Relaxed point defects in CoGeTe (Pbca)

Each is one defect in a periodic cell, named by the atoms that it adds and removes. Nearby atoms may have rearranged, and its site needn't be the most stable one. Unless it was free, the lattice is the bulk crystal's, which may come from another functional.

One interstitial Te atom (Co32Ge32Te33, charge +2), loosely relaxed in r2SCAN:
97
Lattice="0 -12.4158 0 0 -6.2079 11.1276 -12.337 -6.2079 0" pbc="T T T"
Ge -0.945 -7.692 0.629
Ge -7.108 -13.857 0.714
Ge -2.017 -10.774 0.731
Ge -8.146 -10.748 0.713
Ge -7.094 -7.659 0.743
Ge -8.175 -4.563 0.713
Ge -2.026 -4.543 0.687
Ge -0.961 -1.457 0.765
Co -12.276 -11.754 1.068
Co -12.28 -17.991 1.204
Co -9.183 -14.892 1.181
Co -6.1 -11.78 1.201
Co -9.173 -8.678 1.21
Co -3.015 -8.68 1.194
Co -6.114 -5.565 1.205
Co -3.03 -2.475 1.199
Te -9.932 -12.506 1.781
Te -11.538 -15.64 1.871
Te -5.365 -15.623 1.912
Te -3.761 -12.532 1.927
Te -11.533 -9.428 1.873
Te -5.35 -9.435 1.927
Te -9.93 -6.317 1.923
Te -3.787 -6.314 1.914
Te -0.755 -6.41 3.208
Te -8.393 -15.677 3.493
Te -8.409 -9.36 3.527
Te -6.837 -12.501 3.555
Te -0.682 -12.506 3.562
Te -2.306 -9.44 3.555
Te -6.838 -6.304 3.573
Te -2.283 -3.197 3.551
Co -12.286 -14.923 4.205
Co -9.178 -11.685 4.189
Co -9.187 -17.952 4.295
Co -6.114 -14.867 4.3
Co -3.028 -11.775 4.302
Co -6.089 -8.66 4.305
Co -12.273 -8.64 4.268
Co -3.045 -5.534 4.311
Ge -11.081 -10.512 4.732
Ge -10.184 -20.038 4.751
Ge -11.288 -16.998 4.771
Ge -5.136 -16.952 4.771
Ge -4.03 -13.859 4.762
Te -10.131 -13.82 4.791
Ge -5.099 -10.758 4.769
Ge -4.045 -7.629 4.766
Ge -0.589 -5.902 5.739
Ge -8.197 -17.27 6.308
Ge -7.074 -14.163 6.328
Ge -0.982 -14.175 6.264
Ge -8.163 -11.096 6.273
Ge -2.031 -11.101 6.306
Ge -1.079 -8.237 6.275
Ge -7.117 -7.961 6.29
Ge -2.474 -17.075 6.4
Co -9.187 -19.374 6.75
Co -12.274 -16.332 6.793
Co -6.128 -16.255 6.777
Co -3.041 -13.15 6.764
Co -12.315 -10.054 6.764
Co -6.121 -10.05 6.754
Co -3.006 -6.958 6.778
Co -9.122 -13.191 6.896
Te -11.536 -18.663 7.469
Te -5.376 -18.615 7.501
Te -5.368 -12.374 7.509
Te -9.911 -9.316 7.48
Te -3.779 -9.314 7.509
Te -9.943 -15.577 7.581
Te -3.899 -15.364 7.632
Te -11.339 -12.422 7.808
Te -8.443 -18.615 9.126
Te -0.681 -15.519 9.127
Te -2.279 -12.396 9.133
Te -6.843 -9.287 9.135
Te -2.268 -18.61 9.157
Te -6.855 -15.508 9.172
Te -8.4 -12.411 9.216
Te -0.693 -9.294 9.173
Co -12.267 -19.371 9.814
Co -9.176 -22.458 9.866
Co -6.098 -19.356 9.861
Co -9.18 -16.255 9.875
Co -3.017 -16.249 9.878
Co -12.267 -13.178 9.95
Co -6.081 -13.143 9.889
Co -3.034 -10.036 9.855
Ge -10.191 -20.373 10.304
Ge -11.254 -17.268 10.262
Ge -5.088 -17.281 10.345
Ge -5.099 -11.052 10.342
Ge -4.032 -7.953 10.331
Ge -11.258 -23.462 10.371
Ge -10.192 -14.187 10.388
Ge -4.019 -14.135 10.384

One interstitial Te atom (Co32Ge32Te33, charge +4, atomic moments summing to 2.2 μB), loosely relaxed in r2SCAN:
97
Lattice="0 -12.4158 0 0 -6.2079 11.1276 -12.337 -6.2079 0" pbc="T T T"
Ge -0.947 -7.7 0.631
Ge -7.109 -13.858 0.71
Ge -2.017 -10.779 0.723
Ge -8.143 -10.748 0.713
Ge -7.101 -7.657 0.736
Ge -8.175 -4.563 0.706
Ge -2.02 -4.543 0.694
Ge -0.961 -1.453 0.752
Co -12.27 -11.76 1.128
Co -12.279 -17.996 1.201
Co -9.187 -14.892 1.19
Co -6.1 -11.783 1.202
Co -9.178 -8.682 1.212
Co -3.019 -8.682 1.198
Co -6.116 -5.566 1.199
Co -3.027 -2.474 1.193
Te -9.919 -12.508 1.814
Te -11.546 -15.651 1.877
Te -5.367 -15.623 1.902
Te -3.761 -12.537 1.924
Te -11.536 -9.422 1.884
Te -5.36 -9.434 1.919
Te -9.924 -6.32 1.921
Te -3.792 -6.312 1.904
Te -0.801 -6.437 3.254
Te -8.387 -15.693 3.49
Te -8.414 -9.368 3.533
Te -2.288 -3.196 3.547
Te -6.826 -12.502 3.558
Te -0.68 -12.51 3.56
Te -2.331 -9.453 3.557
Te -6.838 -6.309 3.568
Co -12.313 -14.945 4.238
Co -9.168 -11.712 4.238
Co -9.18 -17.962 4.298
Co -6.121 -14.868 4.294
Co -3.024 -11.778 4.301
Co -6.096 -8.664 4.301
Co -12.276 -8.647 4.272
Co -3.053 -5.536 4.299
Ge -10.184 -20.041 4.755
Ge -11.279 -17.025 4.772
Ge -5.144 -16.951 4.763
Te -10.147 -13.852 4.769
Ge -4.035 -13.862 4.757
Ge -5.095 -10.758 4.766
Ge -11.062 -10.502 4.753
Ge -4.058 -7.628 4.755
Ge -0.617 -5.91 5.766
Ge -8.184 -17.272 6.308
Ge -7.068 -14.162 6.321
Ge -0.987 -14.164 6.262
Ge -8.139 -11.061 6.296
Ge -2.028 -11.113 6.308
Ge -1.116 -8.281 6.275
Ge -7.112 -7.953 6.29
Ge -2.49 -17.042 6.37
Co -12.306 -10.058 6.747
Co -9.186 -19.369 6.752
Co -12.267 -16.327 6.79
Co -6.119 -16.249 6.779
Co -9.132 -13.173 6.84
Co -3.047 -13.152 6.764
Co -6.101 -10.034 6.755
Co -2.985 -6.927 6.751
Te -11.538 -18.666 7.476
Te -5.374 -18.614 7.496
Te -5.369 -12.37 7.501
Te -9.903 -9.3 7.485
Te -3.768 -9.312 7.508
Te -9.928 -15.572 7.569
Te -3.898 -15.358 7.632
Te -11.33 -12.406 7.787
Te -8.441 -18.61 9.13
Te -2.269 -18.602 9.148
Te -0.677 -15.511 9.127
Te -2.282 -12.393 9.138
Te -6.835 -9.281 9.14
Te -6.849 -15.509 9.178
Te -8.401 -12.404 9.197
Te -0.68 -9.298 9.175
Co -12.267 -19.362 9.829
Co -9.176 -22.453 9.861
Co -6.093 -19.351 9.856
Co -9.18 -16.251 9.876
Co -3.015 -16.24 9.873
Co -12.266 -13.171 9.922
Co -6.086 -13.14 9.878
Co -3.021 -10.034 9.852
Ge -10.191 -20.368 10.314
Ge -11.25 -17.275 10.288
Ge -5.082 -17.28 10.347
Ge -5.095 -11.05 10.337
Ge -4.029 -7.95 10.329
Ge -11.258 -23.453 10.378
Ge -10.193 -14.183 10.382
Ge -4.023 -14.133 10.384

Co in place of one Ge atom (Co33Ge31Te32, charge +1, atomic moments summing to 4.1 μB), loosely relaxed in r2SCAN:
96
Lattice="0 -12.4158 0 0 -6.2079 11.1276 -12.337 -6.2079 0" pbc="T T T"
Ge -8.228 -10.706 0.748
Ge -7.182 -7.614 0.744
Ge -2.074 -4.516 0.738
Ge -1.018 -1.39 0.746
Ge -8.245 -16.924 0.752
Ge -7.176 -13.824 0.755
Ge -2.084 -10.729 0.763
Ge -1.046 -7.658 0.832
Co -9.255 -14.844 1.234
Co -12.328 -11.793 1.207
Co -6.172 -11.741 1.233
Co -0.004 -11.735 1.233
Co -3.109 -8.653 1.242
Co -9.263 -8.645 1.209
Co -6.172 -5.53 1.223
Co -3.081 -2.434 1.221
Te -5.431 -15.591 1.944
Te -9.969 -12.487 1.947
Te -11.605 -9.386 1.914
Te -11.599 -15.598 1.958
Te -3.823 -12.493 1.96
Te -5.446 -9.384 1.955
Te -9.987 -6.281 1.954
Te -3.822 -6.281 1.959
Te -8.52 -15.579 3.602
Te -2.351 -15.585 3.599
Te -6.905 -12.47 3.608
Te -0.735 -12.469 3.608
Te -8.534 -9.366 3.597
Te -2.364 -9.382 3.613
Te -6.902 -6.265 3.599
Te -0.745 -6.284 3.635
Co -9.248 -17.935 4.329
Co -6.167 -14.836 4.322
Co -9.257 -11.723 4.326
Co -3.086 -11.732 4.337
Co -6.176 -8.627 4.329
Co 0 -8.637 4.337
Co -3.084 -5.525 4.336
Co -0.001 -2.415 4.328
Ge -10.266 -20.017 4.801
Ge -11.324 -16.931 4.808
Ge -5.154 -16.924 4.795
Ge -10.261 -13.815 4.794
Ge -4.091 -13.822 4.793
Ge -11.326 -10.71 4.802
Ge -5.16 -10.715 4.803
Ge -4.099 -7.612 4.802
Ge -8.233 -17.229 6.312
Ge -7.177 -14.123 6.307
Ge -0.998 -14.114 6.324
Ge -8.246 -11.017 6.319
Ge -2.07 -11.019 6.322
Ge -7.181 -7.913 6.32
Ge -1.008 -7.917 6.327
Ge -2.071 -4.819 6.322
Co -9.252 -19.31 6.79
Co -12.326 -16.208 6.793
Co -6.158 -16.212 6.78
Co -9.249 -13.106 6.781
Co -3.083 -13.113 6.783
Co -12.333 -10.001 6.796
Co -6.169 -10.004 6.791
Co -3.084 -6.905 6.791
Te -5.438 -18.577 7.516
Te -11.588 -18.543 7.532
Te -9.962 -15.46 7.506
Te -3.804 -15.47 7.512
Te -11.596 -12.366 7.514
Te -5.438 -12.367 7.508
Te -3.813 -9.256 7.52
Te -9.984 -9.248 7.518
Te -6.86 -15.451 9.147
Te -2.401 -12.369 9.144
Te -2.347 -18.566 9.164
Te -8.535 -18.52 9.17
Te -0.74 -15.467 9.188
Te -8.509 -12.347 9.156
Te -0.672 -9.261 9.187
Te -6.905 -9.243 9.167
Co -9.253 -22.402 9.891
Co -6.175 -19.308 9.893
Co -3.082 -16.21 9.899
Co -9.183 -16.132 9.875
Co -12.33 -13.085 9.889
Co -6.16 -13.104 9.885
Co -3.076 -10.002 9.887
Co -0.002 -12.976 9.985
Ge -11.321 -23.433 10.373
Ge -10.227 -20.311 10.383
Ge -5.154 -17.24 10.374
Co -11.393 -17.083 10.433
Ge -10.262 -14.09 10.364
Ge -4.104 -14.139 10.376
Ge -5.167 -11.016 10.36
Ge -4.096 -7.918 10.36

Co in place of one Ge atom (Co33Ge31Te32, charge -1, atomic moments summing to 4.1 μB), loosely relaxed in r2SCAN:
96
Lattice="0 -12.4158 0 0 -6.2079 11.1276 -12.337 -6.2079 0" pbc="T T T"
Ge -8.243 -16.922 0.75
Ge -7.182 -13.816 0.749
Ge -8.239 -10.707 0.745
Ge -7.185 -7.607 0.736
Ge -2.065 -4.512 0.737
Ge -1.019 -1.389 0.744
Ge -2.076 -10.716 0.752
Ge -1.029 -7.629 0.766
Co -9.252 -14.848 1.232
Co -6.176 -11.735 1.23
Co -0.005 -11.73 1.234
Co -9.266 -8.64 1.224
Co -3.1 -8.644 1.236
Co -0.019 -5.562 1.232
Co -6.174 -5.53 1.231
Co -3.085 -2.428 1.23
Te -5.435 -15.585 1.944
Te -9.991 -12.48 1.923
Te -11.614 -9.395 1.914
Te -5.448 -9.375 1.945
Te -11.603 -15.584 1.955
Te -3.822 -12.481 1.954
Te -9.99 -6.272 1.953
Te -3.818 -6.275 1.957
Te -8.519 -15.573 3.603
Te -2.352 -15.577 3.605
Te -6.909 -12.465 3.604
Te -0.737 -12.467 3.608
Te -8.531 -9.367 3.603
Te -2.356 -9.37 3.608
Te -6.908 -6.258 3.603
Te -0.745 -6.271 3.629
Co -9.255 -17.931 4.331
Co -12.333 -14.839 4.335
Co -6.162 -14.827 4.325
Co -0.001 -14.829 4.33
Co -9.26 -11.722 4.324
Co -3.088 -11.723 4.334
Co -6.168 -8.62 4.326
Co -3.089 -5.518 4.339
Ge -10.269 -20.016 4.802
Ge -11.328 -16.926 4.811
Ge -5.159 -16.92 4.797
Ge -10.259 -13.811 4.794
Ge -4.086 -13.814 4.799
Ge -11.333 -10.713 4.799
Ge -5.163 -10.711 4.801
Ge -4.091 -7.606 4.803
Ge -8.241 -17.233 6.325
Ge -7.17 -14.128 6.317
Ge -0.988 -14.115 6.329
Ge -8.25 -11.026 6.322
Ge -2.072 -11.025 6.328
Ge -7.174 -7.917 6.32
Ge -1.004 -7.928 6.332
Ge -2.07 -4.819 6.325
Co -9.246 -19.323 6.784
Co -12.335 -16.22 6.794
Co -6.155 -16.216 6.781
Co -9.245 -13.119 6.785
Co -3.078 -13.111 6.79
Co -12.333 -10.011 6.79
Co -6.17 -10.008 6.789
Co -3.078 -6.907 6.793
Te -11.589 -18.571 7.548
Te -5.431 -18.577 7.519
Te -9.979 -15.474 7.52
Te -3.805 -15.469 7.514
Te -11.594 -12.376 7.516
Te -5.427 -12.366 7.513
Te -9.982 -9.263 7.518
Te -3.811 -9.259 7.523
Te -2.345 -18.568 9.164
Te -8.546 -18.549 9.175
Te -0.738 -15.471 9.171
Te -6.861 -15.436 9.15
Te -8.514 -12.356 9.166
Te -2.349 -12.353 9.172
Te -0.692 -9.261 9.199
Te -6.898 -9.244 9.168
Co -9.243 -22.404 9.891
Co -6.168 -19.306 9.892
Co -9.201 -16.161 9.884
Co -3.08 -16.21 9.892
Co -12.331 -13.076 9.893
Co -6.149 -13.09 9.889
Co -0.002 -13.104 9.924
Co -3.087 -9.994 9.896
Ge -11.32 -23.424 10.371
Ge -10.268 -20.305 10.385
Ge -5.159 -17.224 10.364
Co -11.347 -17.079 10.439
Ge -10.283 -14.131 10.362
Ge -4.089 -14.126 10.364
Ge -5.158 -11.015 10.367
Ge -4.093 -7.915 10.364

Co in place of one Ge atom (Co33Ge31Te32, charge -3), loosely relaxed in r2SCAN:
96
Lattice="0 -12.4158 0 0 -6.2079 11.1276 -12.337 -6.2079 0" pbc="T T T"
Ge -8.252 -16.916 0.75
Ge -8.248 -10.697 0.73
Ge -7.174 -7.599 0.744
Ge -2.072 -4.516 0.742
Ge -7.183 -13.809 0.75
Ge -2.076 -10.714 0.755
Ge -1.026 -7.622 0.755
Ge -1.01 -1.395 0.758
Co -9.246 -14.844 1.228
Co -6.181 -11.725 1.222
Co -0.011 -11.729 1.237
Co -9.242 -8.618 1.225
Co -3.09 -8.644 1.243
Co -6.178 -5.519 1.225
Co -0.047 -5.538 1.205
Co -3.081 -2.426 1.232
Te -11.582 -9.423 1.849
Te -10.021 -12.474 1.891
Te -11.602 -15.578 1.962
Te -5.431 -15.58 1.95
Te -3.827 -12.481 1.962
Te -5.435 -9.373 1.953
Te -9.999 -6.27 1.961
Te -3.828 -6.276 1.957
Te -8.518 -15.563 3.6
Te -2.331 -15.574 3.602
Te -6.919 -12.458 3.594
Te -0.74 -12.462 3.609
Te -8.525 -9.356 3.597
Te -2.344 -9.364 3.613
Te -6.915 -6.252 3.601
Te -0.744 -6.255 3.608
Co -12.33 -21.028 4.327
Co -9.264 -17.917 4.339
Co -12.321 -14.822 4.333
Co -6.156 -14.819 4.328
Co -9.265 -11.707 4.312
Co -3.09 -11.716 4.337
Co -6.162 -8.61 4.333
Co -3.094 -5.511 4.334
Ge -10.271 -20.006 4.807
Ge -11.337 -16.916 4.837
Ge -5.161 -16.913 4.8
Ge -10.252 -13.795 4.792
Ge -4.077 -13.812 4.799
Ge -11.337 -10.698 4.783
Ge -5.166 -10.706 4.802
Ge -4.082 -7.601 4.808
Ge -8.248 -17.228 6.332
Ge -7.168 -14.12 6.314
Ge -0.974 -14.112 6.327
Ge -8.259 -11.017 6.32
Ge -2.06 -11.041 6.338
Ge -7.174 -7.911 6.325
Ge -0.987 -7.931 6.334
Ge -2.071 -4.826 6.318
Co -9.241 -19.314 6.791
Co -6.164 -16.212 6.785
Co -9.235 -13.108 6.784
Co -3.072 -13.121 6.789
Co -6.173 -10.005 6.79
Co -0.002 -10.01 6.823
Co -3.064 -6.916 6.801
Co -0.006 -3.812 6.782
Te -5.421 -18.575 7.523
Te -9.975 -15.455 7.53
Te -3.807 -15.474 7.513
Te -11.583 -12.376 7.527
Te -5.421 -12.365 7.512
Te -3.8 -9.269 7.531
Te -9.997 -9.249 7.523
Te -11.569 -18.547 7.63
Te -0.749 -15.495 9.149
Te -2.33 -18.594 9.17
Te -8.546 -18.519 9.188
Te -6.88 -15.448 9.16
Te -2.348 -12.372 9.165
Te -8.502 -12.343 9.163
Te -6.912 -9.236 9.169
Te -0.616 -9.332 9.264
Co -9.259 -22.397 9.891
Co -6.163 -19.309 9.896
Co -3.083 -16.227 9.892
Co -9.218 -16.112 9.884
Co -0.062 -13.202 9.911
Co -12.32 -13.099 9.907
Co -6.147 -13.1 9.889
Co -3.081 -10.013 9.905
Co -11.415 -17.205 10.281
Ge -11.332 -23.429 10.371
Ge -10.305 -20.31 10.398
Ge -5.159 -17.228 10.362
Ge -10.274 -14.128 10.37
Ge -4.082 -14.132 10.366
Ge -5.166 -11.015 10.36
Ge -4.087 -7.927 10.366

Co in place of one Te atom (Co33Ge32Te31, charge +1, atomic moments summing to 2.2 μB), loosely relaxed in r2SCAN:
96
Lattice="0 -12.4158 0 0 -6.2079 11.1276 -12.337 -6.2079 0" pbc="T T T"
Ge -8.237 -16.913 0.756
Ge -7.183 -13.806 0.759
Ge -8.242 -10.703 0.752
Ge -2.07 -10.707 0.767
Ge -7.18 -7.588 0.756
Ge -1.009 -7.609 0.783
Ge -2.071 -4.503 0.755
Ge -1.009 -1.388 0.768
Co -12.333 -17.937 1.24
Co -9.253 -14.842 1.24
Co -6.172 -11.726 1.236
Co -9.255 -8.622 1.238
Co -3.083 -8.632 1.246
Co -6.167 -5.514 1.233
Co 0 -5.527 1.212
Co -3.083 -2.419 1.237
Te -11.602 -9.379 1.939
Te -11.598 -15.589 1.967
Te -5.434 -15.572 1.954
Te -9.984 -12.476 1.952
Te -3.817 -12.477 1.962
Te -5.436 -9.372 1.961
Te -9.981 -6.262 1.969
Te -3.819 -6.266 1.961
Te -8.524 -15.57 3.613
Te -2.352 -15.569 3.615
Te -6.9 -12.464 3.612
Te -0.727 -12.46 3.602
Te -8.528 -9.36 3.61
Te -2.35 -9.369 3.623
Te -6.887 -6.251 3.606
Te -0.722 -6.263 3.602
Co -12.33 -21.024 4.34
Co -6.168 -14.828 4.341
Co -9.246 -11.72 4.341
Co -3.075 -11.725 4.343
Co -6.173 -8.615 4.335
Co -3.072 -5.518 4.338
Co -9.232 -17.939 4.351
Co -12.33 -14.84 4.35
Ge -10.272 -20.002 4.806
Ge -5.145 -16.913 4.809
Ge -10.255 -13.822 4.81
Ge -4.09 -13.812 4.806
Ge -11.315 -10.706 4.806
Ge -5.155 -10.707 4.807
Ge -4.093 -7.604 4.799
Ge -11.315 -17.016 4.925
Ge -8.22 -17.201 6.317
Ge -7.177 -14.112 6.328
Ge -0.991 -14.129 6.322
Ge -8.251 -11.005 6.335
Ge -2.04 -11.04 6.332
Ge -7.17 -7.906 6.32
Ge -1.009 -7.912 6.326
Ge -2.071 -4.808 6.322
Co -9.266 -19.281 6.766
Co -6.152 -16.202 6.802
Co -9.256 -13.101 6.797
Co -3.063 -13.095 6.803
Co -12.327 -9.997 6.801
Co -6.168 -9.996 6.799
Co -3.093 -6.899 6.791
Co -12.332 -16.238 6.865
Te -10.001 -21.605 7.531
Co -11.674 -18.599 7.504
Te -5.446 -18.554 7.538
Te -9.973 -15.49 7.533
Te -3.804 -15.459 7.531
Te -11.6 -12.365 7.524
Te -5.427 -12.362 7.523
Te -3.802 -9.263 7.515
Te -8.552 -18.545 9.16
Te -2.352 -18.544 9.167
Te -0.727 -15.456 9.183
Te -6.891 -15.446 9.187
Te -8.513 -12.348 9.167
Te -2.299 -12.336 9.158
Te -6.897 -9.245 9.187
Te -0.738 -9.217 9.206
Co -9.239 -22.404 9.892
Co -12.323 -19.346 9.881
Co -6.165 -19.299 9.898
Co -9.247 -16.19 9.886
Co -3.076 -16.189 9.902
Co -12.327 -13.088 9.9
Co -6.148 -13.085 9.892
Co -3.07 -9.982 9.896
Ge -11.336 -17.246 10.274
Ge -11.306 -23.433 10.38
Ge -10.248 -20.331 10.368
Ge -5.147 -17.217 10.38
Ge -10.26 -14.119 10.376
Ge -4.074 -14.105 10.379
Ge -5.14 -11.01 10.375
Ge -4.092 -7.91 10.371

Co in place of one Te atom (Co33Ge32Te31, charge -1, atomic moments summing to 4.1 μB), loosely relaxed in r2SCAN:
96
Lattice="0 -12.4158 0 0 -6.2079 11.1276 -12.337 -6.2079 0" pbc="T T T"
Ge -7.182 -13.812 0.748
Ge -2.072 -4.504 0.744
Ge -8.24 -16.914 0.752
Ge -8.249 -10.716 0.754
Ge -2.069 -10.708 0.756
Ge -7.183 -7.599 0.752
Ge -1.016 -7.608 0.755
Ge -1.006 -1.396 0.763
Co -12.335 -17.938 1.235
Co -9.254 -14.841 1.221
Co -6.172 -11.733 1.23
Co -9.256 -8.634 1.236
Co -3.09 -8.637 1.233
Co -6.172 -5.526 1.23
Co -0.011 -5.516 1.213
Co -3.085 -2.422 1.232
Te -5.436 -15.58 1.946
Te -9.997 -12.477 1.938
Te -11.605 -9.385 1.942
Te -5.44 -9.377 1.946
Te -11.605 -15.581 1.951
Te -3.815 -12.476 1.959
Te -9.987 -6.268 1.957
Te -3.817 -6.272 1.955
Te -8.529 -15.572 3.606
Te -2.352 -15.572 3.61
Te -6.909 -12.462 3.609
Te -0.731 -12.461 3.601
Te -8.526 -9.356 3.615
Te -2.348 -9.371 3.611
Te -6.91 -6.259 3.611
Te -0.739 -6.254 3.597
Co -9.27 -17.929 4.342
Co -12.325 -14.829 4.321
Co -6.165 -14.824 4.329
Co -0.003 -14.822 4.337
Co -9.26 -11.718 4.332
Co -3.075 -11.728 4.339
Co -6.157 -8.624 4.326
Co -3.09 -5.51 4.332
Ge -10.298 -19.992 4.814
Ge -5.164 -16.915 4.802
Ge -10.261 -13.82 4.802
Ge -4.08 -13.815 4.806
Ge -11.332 -10.706 4.801
Ge -5.151 -10.715 4.802
Ge -4.087 -7.603 4.802
Ge -11.349 -17.006 4.949
Ge -8.234 -17.228 6.31
Ge -7.177 -14.124 6.319
Ge -2.01 -11.078 6.333
Ge -8.257 -11.007 6.327
Ge -7.165 -7.922 6.323
Ge -1.008 -7.913 6.301
Ge -2.072 -4.811 6.316
Ge -0.916 -14.072 6.359
Co -9.288 -19.295 6.779
Co -6.17 -16.214 6.793
Co -9.251 -13.108 6.79
Co -3.063 -13.113 6.797
Co -6.16 -10.019 6.791
Co -3.078 -6.898 6.786
Co 0.001 -3.803 6.793
Co -0.003 -10.009 6.865
Te -10.015 -21.627 7.523
Co -11.687 -18.577 7.53
Te -5.428 -18.567 7.526
Te -9.97 -15.502 7.533
Te -3.807 -15.463 7.514
Te -11.601 -12.376 7.518
Te -5.425 -12.385 7.516
Te -3.8 -9.267 7.499
Te -2.3 -12.346 9.148
Te -8.544 -18.552 9.159
Te -2.345 -18.556 9.162
Te -6.893 -15.458 9.177
Te -0.73 -15.465 9.177
Te -8.519 -12.352 9.159
Te -6.892 -9.247 9.166
Te -0.746 -9.212 9.199
Co -9.237 -22.406 9.886
Co -12.336 -19.352 9.86
Co -6.167 -19.302 9.888
Co -9.246 -16.2 9.89
Co -3.079 -16.2 9.893
Co -12.325 -13.089 9.905
Co -6.154 -13.095 9.888
Co -3.078 -9.986 9.887
Ge -11.34 -17.289 10.235
Ge -10.254 -20.324 10.34
Ge -11.31 -23.43 10.374
Ge -5.15 -17.227 10.369
Ge -10.263 -14.131 10.373
Ge -4.076 -14.114 10.365
Ge -5.145 -11.021 10.367
Ge -4.094 -7.913 10.363

Co in place of one Te atom (Co33Ge32Te31, charge -2, atomic moments summing to 3.1 μB), loosely relaxed in r2SCAN:
96
Lattice="0 -12.4158 0 0 -6.2079 11.1276 -12.337 -6.2079 0" pbc="T T T"
Ge -8.25 -16.916 0.747
Ge -7.187 -13.813 0.74
Ge -7.185 -7.601 0.748
Ge -2.061 -4.508 0.749
Ge -8.261 -10.72 0.751
Ge -2.072 -10.704 0.755
Ge -1.027 -7.617 0.781
Ge -1 -1.405 0.753
Co -9.255 -14.841 1.213
Co -6.181 -11.736 1.224
Co -0.006 -11.733 1.226
Co -9.26 -8.631 1.229
Co -3.102 -8.639 1.244
Co -6.177 -5.525 1.227
Co -0.013 -5.518 1.244
Co -3.08 -2.427 1.234
Te -5.435 -15.579 1.943
Te -10.001 -12.483 1.946
Te -11.605 -9.387 1.944
Te -5.447 -9.377 1.942
Te -11.602 -15.588 1.958
Te -3.819 -12.48 1.954
Te -9.997 -6.267 1.956
Te -3.821 -6.27 1.957
Te -8.532 -15.574 3.602
Te -2.346 -15.568 3.622
Te -6.906 -12.465 3.607
Te -0.736 -12.464 3.593
Te -8.531 -9.363 3.607
Te -2.349 -9.368 3.612
Te -6.907 -6.264 3.604
Te -0.737 -6.25 3.606
Co -12.331 -21.027 4.334
Co -9.265 -17.93 4.339
Co -12.331 -14.821 4.314
Co -6.164 -14.825 4.328
Co -9.253 -11.724 4.335
Co -3.08 -11.727 4.328
Co -6.158 -8.629 4.326
Co -3.086 -5.51 4.336
Ge -10.298 -19.991 4.832
Ge -5.162 -16.916 4.802
Ge -10.27 -13.821 4.8
Ge -4.076 -13.814 4.814
Ge -11.326 -10.696 4.804
Ge -5.152 -10.714 4.806
Ge -4.086 -7.606 4.802
Ge -11.357 -17.014 4.943
Ge -8.237 -17.232 6.315
Ge -7.179 -14.124 6.319
Ge -2.008 -11.069 6.322
Ge -8.257 -11.007 6.33
Ge -7.158 -7.921 6.321
Ge -1.007 -7.896 6.301
Ge -2.057 -4.799 6.317
Ge -0.856 -14.003 6.379
Co -12.321 -22.404 6.795
Co -9.242 -19.319 6.76
Co -6.163 -16.21 6.789
Co -9.254 -13.114 6.788
Co -3.06 -13.1 6.8
Co -6.158 -10.012 6.795
Co -0.029 -9.963 6.805
Co -3.076 -6.89 6.784
Te -10 -21.624 7.519
Te -5.419 -18.561 7.528
Te -10.001 -15.513 7.527
Te -3.795 -15.452 7.513
Te -11.6 -12.361 7.514
Te -5.418 -12.379 7.518
Te -3.796 -9.269 7.504
Co -11.725 -18.453 7.559
Te -8.538 -18.565 9.152
Te -2.339 -18.559 9.158
Te -6.901 -15.464 9.17
Te -0.726 -15.449 9.174
Te -8.521 -12.359 9.157
Te -2.279 -12.366 9.159
Te -6.895 -9.256 9.172
Te -0.723 -9.261 9.173
Co -9.247 -22.413 9.884
Co -6.157 -19.31 9.885
Co -9.255 -16.214 9.885
Co -3.077 -16.203 9.894
Co -0.031 -13.168 9.946
Co -12.329 -13.106 9.892
Co -6.156 -13.1 9.885
Co -3.068 -9.997 9.891
Ge -10.287 -20.329 10.33
Ge -11.341 -17.336 10.257
Ge -11.326 -23.436 10.363
Ge -5.153 -17.23 10.363
Ge -10.269 -14.143 10.366
Ge -4.073 -14.114 10.366
Ge -5.139 -11.029 10.364
Ge -4.082 -7.919 10.362
